Relaxed structures from a DFT study of atomic Cl adsorbed on Si-terminated CoSi2(111) precovered with 2.7 Co per nm²

They can include metastable forms and reference structures, such as a clean host or a free molecule. Learned potentials proposed many of the starting structures, and made any amorphous part.

A slab (ClCo39Si72, net moment 1.3 μB), relaxed in rev-vdW-DF2 with the first 54 atoms held:
112
Lattice="11.3475 0 0 -5.6737 9.8272 0 0 0 27.5" pbc="T T F"
Si 0 2.184 6
Si 3.783 2.184 6
Si 7.565 2.184 6
Si -1.891 5.46 6
Si 1.891 5.46 6
Si 5.674 5.46 6
Si -3.782 8.735 6
Si 0 8.735 6
Si 3.783 8.735 6
Co 1.891 1.092 6.772
Co 5.674 1.092 6.772
Co 9.456 1.092 6.772
Co 0 4.368 6.772
Co 3.783 4.368 6.772
Co 7.565 4.368 6.772
Co -1.891 7.643 6.772
Co 1.891 7.643 6.772
Co 5.674 7.643 6.772
Si 0 0 7.544
Si 3.783 0 7.544
Si 7.565 0 7.544
Si -1.891 3.276 7.544
Si 1.891 3.276 7.544
Si 5.674 3.276 7.544
Si -3.783 6.552 7.544
Si 0 6.552 7.544
Si 3.783 6.552 7.544
Si 1.891 1.092 9.088
Si 5.674 1.092 9.088
Si 9.456 1.092 9.088
Si 0 4.368 9.088
Si 3.783 4.368 9.088
Si 7.565 4.368 9.088
Si -1.891 7.643 9.088
Si 1.891 7.643 9.088
Si 5.674 7.643 9.088
Co 0 0 9.861
Co 3.783 0 9.861
Co 7.565 0 9.861
Co -1.891 3.276 9.861
Co 1.891 3.276 9.861
Co 5.674 3.276 9.861
Co -3.783 6.552 9.861
Co 0 6.552 9.861
Co 3.783 6.552 9.861
Si 0 2.184 10.633
Si 3.783 2.184 10.633
Si 7.565 2.184 10.633
Si -1.891 5.46 10.633
Si 1.891 5.46 10.633
Si 5.674 5.46 10.633
Si -3.782 8.735 10.633
Si 0 8.735 10.633
Si 3.783 8.735 10.633
Si -1.866 3.258 12.205
Si 1.912 3.255 12.188
Si 5.699 3.254 12.187
Si -3.755 6.535 12.183
Si 0.021 6.537 12.186
Si 3.805 6.535 12.192
Si -5.652 9.815 12.183
Si -1.867 9.81 12.17
Si 1.912 9.816 12.186
Co 3.8 2.157 12.941
Co 1.9 5.439 12.935
Co 5.7 5.436 12.935
Co -3.753 8.731 12.931
Co 0.014 8.725 12.938
Co 3.797 8.736 12.935
Co 0.029 2.166 12.967
Co 7.58 2.166 12.96
Co -1.865 5.452 12.958
Si 5.702 1.089 13.746
Si 9.475 1.088 13.738
Si 0.012 4.352 13.738
Si 3.794 4.366 13.717
Si 7.59 4.359 13.735
Si -1.884 7.62 13.74
Si 1.92 7.621 13.719
Si 5.687 7.629 13.694
Si 1.896 1.074 13.756
Si 0.015 8.736 15.15
Si 3.797 2.147 15.162
Si 1.92 5.443 15.25
Si -3.752 8.716 15.172
Si 3.803 8.716 15.246
Si 0.06 2.146 15.288
Si 7.55 2.152 15.282
Si 5.686 5.434 15.255
Si -1.863 5.475 15.287
Co 0.027 4.347 16.05
Co 3.796 4.349 16.025
Co 7.592 4.347 16.046
Co 1.922 7.616 16.028
Co 5.705 7.62 15.978
Co 1.94 1.026 16.105
Co 5.672 1.072 16.091
Co 9.473 1.084 16.051
Co -1.887 7.65 16.067
Si 3.816 6.536 16.633
Si -1.87 3.267 16.686
Si 11.308 -0.001 16.773
Si 1.866 3.285 16.81
Si 5.734 3.317 16.816
Si 0.026 6.474 16.818
Si 7.562 6.468 16.815
Si 1.965 9.819 16.801
Si -1.879 9.809 17.183
Co 0.069 8.679 17.337
Co 3.805 2.243 17.368
Co -3.846 8.689 17.452
Cl -3.953 7.078 19.047

A slab (ClCo39Si72), relaxed in rev-vdW-DF2 with the first 54 atoms held:
112
Lattice="11.3475 0 0 -5.6737 9.8272 0 0 0 27.5" pbc="T T F"
Si 0 2.184 6
Si 3.783 2.184 6
Si 7.565 2.184 6
Si -1.891 5.46 6
Si 1.891 5.46 6
Si 5.674 5.46 6
Si -3.782 8.735 6
Si 0 8.735 6
Si 3.783 8.735 6
Co 1.891 1.092 6.772
Co 5.674 1.092 6.772
Co 9.456 1.092 6.772
Co 0 4.368 6.772
Co 3.783 4.368 6.772
Co 7.565 4.368 6.772
Co -1.891 7.643 6.772
Co 1.891 7.643 6.772
Co 5.674 7.643 6.772
Si 0 0 7.544
Si 3.783 0 7.544
Si 7.565 0 7.544
Si -1.891 3.276 7.544
Si 1.891 3.276 7.544
Si 5.674 3.276 7.544
Si -3.783 6.552 7.544
Si 0 6.552 7.544
Si 3.783 6.552 7.544
Si 1.891 1.092 9.088
Si 5.674 1.092 9.088
Si 9.456 1.092 9.088
Si 0 4.368 9.088
Si 3.783 4.368 9.088
Si 7.565 4.368 9.088
Si -1.891 7.643 9.088
Si 1.891 7.643 9.088
Si 5.674 7.643 9.088
Co 0 0 9.861
Co 3.783 0 9.861
Co 7.565 0 9.861
Co -1.891 3.276 9.861
Co 1.891 3.276 9.861
Co 5.674 3.276 9.861
Co -3.783 6.552 9.861
Co 0 6.552 9.861
Co 3.783 6.552 9.861
Si 0 2.184 10.633
Si 3.783 2.184 10.633
Si 7.565 2.184 10.633
Si -1.891 5.46 10.633
Si 1.891 5.46 10.633
Si 5.674 5.46 10.633
Si -3.782 8.735 10.633
Si 0 8.735 10.633
Si 3.783 8.735 10.633
Si -1.873 3.264 12.206
Si 1.912 3.255 12.183
Si 5.7 3.259 12.186
Si -3.755 6.536 12.186
Si 0.017 6.533 12.187
Si 3.805 6.538 12.19
Si -5.646 9.819 12.183
Si -1.863 9.81 12.168
Si 1.915 9.821 12.187
Co 3.805 2.161 12.937
Co 1.901 5.434 12.928
Co 5.706 5.44 12.935
Co -3.752 8.726 12.937
Co 0.019 8.724 12.933
Co 3.808 8.739 12.928
Co 0.024 2.169 12.964
Co 7.575 2.171 12.969
Co -1.875 5.456 12.969
Si 1.898 1.087 13.742
Si 5.7 1.075 13.748
Si 9.47 1.089 13.737
Si 0.008 4.356 13.737
Si 3.8 4.372 13.714
Si 7.585 4.356 13.748
Si -1.864 7.627 13.747
Si 1.916 7.628 13.7
Si 5.679 7.625 13.714
Si 3.798 2.164 15.153
Si 1.912 5.444 15.239
Si 5.688 5.45 15.249
Si -3.76 8.73 15.153
Si 0.002 8.733 15.178
Si 3.805 8.723 15.239
Si 0.06 2.148 15.282
Si 7.533 2.14 15.296
Si -1.87 5.508 15.296
Co 9.479 1.095 16.049
Co 0.008 4.344 16.049
Co 3.803 4.368 16.018
Co 1.911 7.63 15.993
Co 5.683 7.623 16.018
Co 5.64 1.034 16.088
Co 1.926 1.07 16.076
Co 7.579 4.359 16.065
Co -1.859 7.701 16.087
Si 3.787 6.547 16.623
Si -1.882 3.269 16.686
Si 1.875 3.33 16.806
Si 5.712 3.283 16.812
Si 0.06 6.473 16.79
Si 7.577 6.513 16.812
Si 1.988 9.812 16.79
Si 5.617 9.812 16.807
Co 3.77 2.209 17.34
Co -3.812 8.731 17.339
Co 0.181 8.629 17.46
Si -1.802 9.775 17.451
Cl -0.742 9.159 19.45

A slab (ClCo39Si72), relaxed in rev-vdW-DF2 with the first 54 atoms held:
112
Lattice="11.3475 0 0 -5.6737 9.8272 0 0 0 27.5" pbc="T T F"
Si 0 2.184 6
Si 3.783 2.184 6
Si 7.565 2.184 6
Si -1.891 5.46 6
Si 1.891 5.46 6
Si 5.674 5.46 6
Si -3.782 8.735 6
Si 0 8.735 6
Si 3.783 8.735 6
Co 1.891 1.092 6.772
Co 5.674 1.092 6.772
Co 9.456 1.092 6.772
Co 0 4.368 6.772
Co 3.783 4.368 6.772
Co 7.565 4.368 6.772
Co -1.891 7.643 6.772
Co 1.891 7.643 6.772
Co 5.674 7.643 6.772
Si 0 0 7.544
Si 3.783 0 7.544
Si 7.565 0 7.544
Si -1.891 3.276 7.544
Si 1.891 3.276 7.544
Si 5.674 3.276 7.544
Si -3.783 6.552 7.544
Si 0 6.552 7.544
Si 3.783 6.552 7.544
Si 1.891 1.092 9.088
Si 5.674 1.092 9.088
Si 9.456 1.092 9.088
Si 0 4.368 9.088
Si 3.783 4.368 9.088
Si 7.565 4.368 9.088
Si -1.891 7.643 9.088
Si 1.891 7.643 9.088
Si 5.674 7.643 9.088
Co 0 0 9.861
Co 3.783 0 9.861
Co 7.565 0 9.861
Co -1.891 3.276 9.861
Co 1.891 3.276 9.861
Co 5.674 3.276 9.861
Co -3.783 6.552 9.861
Co 0 6.552 9.861
Co 3.783 6.552 9.861
Si 0 2.184 10.633
Si 3.783 2.184 10.633
Si 7.565 2.184 10.633
Si -1.891 5.46 10.633
Si 1.891 5.46 10.633
Si 5.674 5.46 10.633
Si -3.782 8.735 10.633
Si 0 8.735 10.633
Si 3.783 8.735 10.633
Si -1.871 3.264 12.205
Si 1.912 3.254 12.185
Si 5.699 3.259 12.185
Si -3.755 6.537 12.185
Si 0.021 6.534 12.187
Si 3.808 6.537 12.19
Si -5.645 9.82 12.185
Si -1.865 9.812 12.171
Si 1.917 9.818 12.187
Co 3.803 2.162 12.938
Co 1.904 5.433 12.932
Co 5.705 5.441 12.938
Co -3.753 8.728 12.938
Co 0.015 8.726 12.932
Co 3.812 8.737 12.932
Co 0.023 2.17 12.965
Co 7.576 2.171 12.962
Co -1.875 5.456 12.962
Si 1.894 1.09 13.746
Si 5.701 1.075 13.742
Si 9.469 1.089 13.741
Si 0.009 4.357 13.741
Si 3.802 4.37 13.716
Si 7.586 4.355 13.736
Si -1.863 7.628 13.742
Si 1.914 7.63 13.685
Si 5.681 7.625 13.716
Si 3.793 2.162 15.151
Si 1.919 5.439 15.245
Si -3.758 8.737 15.151
Si 0.014 8.727 15.188
Si 3.814 8.722 15.245
Si 7.55 2.15 15.286
Si 0.054 2.153 15.285
Si 5.691 5.45 15.254
Si -1.869 5.489 15.286
Co 3.811 4.36 16.027
Co 1.906 7.635 15.968
Co 5.694 7.623 16.027
Co 5.658 1.036 16.08
Co 1.929 1.07 16.091
Co 9.481 1.088 16.058
Co 0.016 4.348 16.058
Co 7.586 4.356 16.052
Co -1.851 7.685 16.08
Si 3.788 6.548 16.63
Si -1.878 3.268 16.689
Si 0.038 6.499 16.74
Si 1.956 9.82 16.74
Si 1.877 3.319 16.813
Si 5.737 3.293 16.815
Si 7.581 6.487 16.816
Si 5.629 9.818 16.813
Si -1.83 9.791 17.201
Co 3.802 2.224 17.347
Co -3.808 8.698 17.347
Co 0.148 8.649 17.59
Cl 0.378 8.516 19.685

A slab (ClCo39Si72, net moment 2.5 μB), relaxed in rev-vdW-DF2 with the first 54 atoms held:
112
Lattice="11.3475 0 0 -5.6737 9.8272 0 0 0 27.5" pbc="T T F"
Si 0 2.184 6
Si 3.783 2.184 6
Si 7.565 2.184 6
Si -1.891 5.46 6
Si 1.891 5.46 6
Si 5.674 5.46 6
Si -3.782 8.735 6
Si 0 8.735 6
Si 3.783 8.735 6
Co 1.891 1.092 6.772
Co 5.674 1.092 6.772
Co 9.456 1.092 6.772
Co 0 4.368 6.772
Co 3.783 4.368 6.772
Co 7.565 4.368 6.772
Co -1.891 7.643 6.772
Co 1.891 7.643 6.772
Co 5.674 7.643 6.772
Si 0 0 7.544
Si 3.783 0 7.544
Si 7.565 0 7.544
Si -1.891 3.276 7.544
Si 1.891 3.276 7.544
Si 5.674 3.276 7.544
Si -3.783 6.552 7.544
Si 0 6.552 7.544
Si 3.783 6.552 7.544
Si 1.891 1.092 9.088
Si 5.674 1.092 9.088
Si 9.456 1.092 9.088
Si 0 4.368 9.088
Si 3.783 4.368 9.088
Si 7.565 4.368 9.088
Si -1.891 7.643 9.088
Si 1.891 7.643 9.088
Si 5.674 7.643 9.088
Co 0 0 9.861
Co 3.783 0 9.861
Co 7.565 0 9.861
Co -1.891 3.276 9.861
Co 1.891 3.276 9.861
Co 5.674 3.276 9.861
Co -3.783 6.552 9.861
Co 0 6.552 9.861
Co 3.783 6.552 9.861
Si 0 2.184 10.633
Si 3.783 2.184 10.633
Si 7.565 2.184 10.633
Si -1.891 5.46 10.633
Si 1.891 5.46 10.633
Si 5.674 5.46 10.633
Si -3.782 8.735 10.633
Si 0 8.735 10.633
Si 3.783 8.735 10.633
Si -1.865 3.261 12.21
Si 1.917 3.257 12.186
Si 5.702 3.258 12.186
Si -3.752 6.536 12.186
Si 0.023 6.536 12.186
Si 3.809 6.537 12.187
Si -5.644 9.815 12.186
Si -1.864 9.812 12.167
Si 1.916 9.815 12.186
Co 3.805 2.156 12.935
Co 1.901 5.438 12.937
Co 5.708 5.44 12.939
Co -3.747 8.729 12.935
Co 0.013 8.728 12.933
Co 3.806 8.738 12.937
Co 0.03 2.167 12.965
Co 7.582 2.166 12.961
Co -1.867 5.454 12.961
Si 1.899 1.087 13.747
Si 5.707 1.086 13.744
Si 9.475 1.087 13.739
Si 0.014 4.354 13.739
Si 3.801 4.373 13.701
Si 7.59 4.354 13.737
Si -1.87 7.618 13.743
Si 1.926 7.624 13.697
Si 5.678 7.625 13.7
Si 3.806 2.143 15.151
Si -3.735 8.736 15.151
Si 0 8.736 15.152
Si 0.064 2.147 15.289
Si 7.554 2.147 15.287
Si -1.865 5.487 15.287
Si 1.931 5.452 15.267
Si 5.685 5.453 15.27
Si 3.809 8.705 15.267
Co 9.483 1.086 16.05
Co 0.019 4.347 16.05
Co 3.808 4.347 15.987
Co 7.598 4.348 16.047
Co 1.913 7.631 15.98
Co 5.705 7.632 15.986
Co 1.948 1.059 16.093
Co 5.671 1.065 16.089
Co -1.869 7.659 16.089
Si -1.871 3.264 16.685
Si 3.804 6.539 16.736
Si 1.88 3.317 16.797
Si 5.732 3.319 16.799
Si 0.052 6.484 16.792
Si 7.558 6.479 16.8
Si 1.976 9.816 16.792
Si 5.633 9.816 16.797
Si -1.864 9.811 17.199
Co 3.805 2.25 17.359
Co -3.829 8.683 17.358
Co 0.09 8.683 17.359
Cl 3.815 6.537 18.852

A slab (ClCo39Si72, net moment 1.6 μB), relaxed in rev-vdW-DF2 with the first 54 atoms held:
112
Lattice="11.3475 0 0 -5.6737 9.8272 0 0 0 27.5" pbc="T T F"
Si 0 2.184 6
Si 3.783 2.184 6
Si 7.565 2.184 6
Si -1.891 5.46 6
Si 1.891 5.46 6
Si 5.674 5.46 6
Si -3.782 8.735 6
Si 0 8.735 6
Si 3.783 8.735 6
Co 1.891 1.092 6.772
Co 5.674 1.092 6.772
Co 9.456 1.092 6.772
Co 0 4.368 6.772
Co 3.783 4.368 6.772
Co 7.565 4.368 6.772
Co -1.891 7.643 6.772
Co 1.891 7.643 6.772
Co 5.674 7.643 6.772
Si 0 0 7.544
Si 3.783 0 7.544
Si 7.565 0 7.544
Si -1.891 3.276 7.544
Si 1.891 3.276 7.544
Si 5.674 3.276 7.544
Si -3.783 6.552 7.544
Si 0 6.552 7.544
Si 3.783 6.552 7.544
Si 1.891 1.092 9.088
Si 5.674 1.092 9.088
Si 9.456 1.092 9.088
Si 0 4.368 9.088
Si 3.783 4.368 9.088
Si 7.565 4.368 9.088
Si -1.891 7.643 9.088
Si 1.891 7.643 9.088
Si 5.674 7.643 9.088
Co 0 0 9.861
Co 3.783 0 9.861
Co 7.565 0 9.861
Co -1.891 3.276 9.861
Co 1.891 3.276 9.861
Co 5.674 3.276 9.861
Co -3.783 6.552 9.861
Co 0 6.552 9.861
Co 3.783 6.552 9.861
Si 0 2.184 10.633
Si 3.783 2.184 10.633
Si 7.565 2.184 10.633
Si -1.891 5.46 10.633
Si 1.891 5.46 10.633
Si 5.674 5.46 10.633
Si -3.782 8.735 10.633
Si 0 8.735 10.633
Si 3.783 8.735 10.633
Si -1.873 3.265 12.2
Si 1.918 3.257 12.185
Si 5.707 3.271 12.187
Si -3.762 6.525 12.187
Si 0.02 6.529 12.186
Si 3.809 6.536 12.194
Si -5.644 9.813 12.185
Si -1.862 9.81 12.17
Si 1.921 9.821 12.186
Co 0.018 2.173 12.947
Co 3.817 2.167 12.93
Co 1.905 5.435 12.939
Co -3.751 8.714 12.93
Co 0.024 8.721 12.933
Co 3.81 8.735 12.94
Co 7.582 2.176 12.96
Co -1.877 5.449 12.96
Co 5.697 5.446 12.954
Si 1.903 1.085 13.683
Si 5.704 1.09 13.741
Si 9.472 1.09 13.733
Si 0.009 4.355 13.733
Si 3.799 4.361 13.734
Si -1.875 7.618 13.741
Si 1.931 7.62 13.712
Si 5.688 7.633 13.734
Si 7.58 4.359 13.762
Si 0.021 8.723 15.136
Si 3.816 2.163 15.172
Si -3.748 8.717 15.172
Si 0.038 2.162 15.264
Si 7.553 2.173 15.281
Si 1.919 5.444 15.252
Si -1.888 5.475 15.281
Si 5.69 5.45 15.28
Si 3.81 8.719 15.252
Co 1.936 1.066 15.953
Co 9.464 1.093 16.048
Co 0.003 4.36 16.048
Co 1.944 7.613 16.019
Co 5.687 1.087 16.081
Co 3.798 4.329 16.056
Co 7.573 4.363 16.088
Co -1.88 7.634 16.081
Co 5.715 7.649 16.056
Si -1.881 3.269 16.695
Si 3.822 6.529 16.655
Si 7.651 0.009 16.824
Si 11.288 0.009 16.771
Si 1.854 3.322 16.771
Si 5.691 3.288 16.837
Si 0.035 6.473 16.824
Si 7.563 6.53 16.837
Si -1.81 9.78 16.938
Co 0.113 8.67 17.311
Co 3.681 2.175 17.463
Co -3.826 8.827 17.463
Cl 2.698 0.626 19.076
